Relaxed crystal structures

SrPt2Sb2 (P4/nmm), relaxed in r2SCAN+rVV10:
{"group": "P4/nmm", "origin": 2, "cell": {"a": 4.683, "c": 10.525}, "sites": [["Sr", "2c", 0.25, 0.25, 0.7594], ["Pt", "2a", 0.75, 0.25, 0], ["Sb", "2c", 0.25, 0.25, 0.1262], ["Sb", "2b", 0.75, 0.25, 0.5], ["Pt", "2c", 0.25, 0.25, 0.3756]]}

RbPt2Sb2 (I4/mmm), relaxed in r2SCAN+rVV10:
{"group": "I4/mmm", "cell": {"a": 4.605, "c": 12.705}, "sites": [["Rb", "2a", 0, 0, 0], ["Pt", "4d", 0, 0.5, 0.25], ["Sb", "4e", 0, 0, 0.351]]}

K3Pt3Sb2 (R-3m), relaxed in r2SCAN+rVV10:
{"group": "R-3m", "cell": {"a": 5.749, "c": 21.545}, "sites": [["K", "6c", 0, 0, 0.077], ["K", "3b", 0, 0, 0.5], ["Pt", "9e", 0.5, 0, 0], ["Sb", "6c", 0, 0, 0.2386]]}

K2PtSb (Cmcm), relaxed in r2SCAN+rVV10:
{"group": "Cmcm", "cell": {"a": 10.358, "b": 7.856, "c": 5.941}, "sites": [["K", "8g", 0.1733, 0.6671, 0.25], ["Pt", "4a", 0, 0, 0], ["Sb", "4c", 0, 0.2695, 0.25]]}

K4Pt3Sb2 (P-3m1), relaxed in r2SCAN+rVV10:
{"group": "P-3m1", "cell": {"a": 5.851, "c": 8.597}, "sites": [["K", "2c", 0, 0, 0.1879], ["K", "2d", "1/3", "2/3", 0.6568], ["Pt", "3e", 0.5, 0, 0], ["Sb", "2d", "1/3", "2/3", 0.2382]]}

CaV3Sb4 (Fmmm), relaxed in r2SCAN+rVV10:
{"group": "Fmmm", "cell": {"a": 5.648, "b": 10.034, "c": 23.952}, "sites": [["Ca", "8i", 0, 0, 0.6955], ["V", "8i", 0, 0, 0.0872], ["V", "16j", 0.25, 0.25, 0.0932], ["Sb", "8h", 0, 0.172, 0], ["Sb", "8i", 0, 0, 0.5645], ["Sb", "16m", 0, 0.1559, 0.1828]]}

Rb4Pt3Sb2 (P-3m1), relaxed in r2SCAN+rVV10:
{"group": "P-3m1", "cell": {"a": 6.019, "c": 8.87}, "sites": [["Rb", "2c", 0, 0, 0.1926], ["Rb", "2d", "1/3", "2/3", 0.6545], ["Pt", "3e", 0.5, 0, 0], ["Sb", "2d", "1/3", "2/3", 0.2255]]}

Rb3Pt3Sb2 (R-3m), relaxed in r2SCAN+rVV10:
{"group": "R-3m", "cell": {"a": 5.894, "c": 22.304}, "sites": [["Rb", "6c", 0, 0, 0.0793], ["Rb", "3b", 0, 0, 0.5], ["Pt", "9e", 0.5, 0, 0], ["Sb", "6c", 0, 0, 0.2439]]}

Rb7Pt6Sb4 (R-3m), relaxed in r2SCAN+rVV10:
{"group": "R-3m", "cell": {"a": 5.942, "c": 49.251}, "sites": [["Rb", "3a", 0, 0, 0], ["Rb", "6c", 0, 0, 0.372], ["Rb", "6c", 0, 0, 0.4429], ["Rb", "6c", 0, 0, 0.1944], ["Pt", "18h", 0.8369, 0.1631, 0.0755], ["Sb", "6c", 0, 0, 0.1177], ["Sb", "6c", 0, 0, 0.2972]]}

Rb7Pt6Sb4 (R-3m), relaxed in r2SCAN:
{"group": "R-3m", "cell": {"a": 6.006, "c": 49.782}, "sites": [["Rb", "3a", 0, 0, 0], ["Rb", "6c", 0, 0, 0.3718], ["Rb", "6c", 0, 0, 0.4423], ["Rb", "6c", 0, 0, 0.1949], ["Pt", "18h", 0.8379, 0.1621, 0.0755], ["Sb", "6c", 0, 0, 0.1172], ["Sb", "6c", 0, 0, 0.2962]]}

K2Pt3Sb (P-1), relaxed in r2SCAN+rVV10:
{"group": "P-1", "cell": {"a": 5.325, "b": 6.606, "c": 8.941, "alpha": 73.11, "beta": 86.97, "gamma": 86.81}, "sites": [["K", "2i", 0.2261, 0.339, 0.1049], ["K", "2i", 0.2714, 0.5344, 0.6234], ["Pt", "2i", 0.1136, 0.0376, 0.6148], ["Pt", "2i", 0.3208, 0.0243, 0.8881], ["Pt", "2i", 0.395, 0.9675, 0.3809], ["Sb", "2i", 0.1721, 0.8256, 0.1757]]}
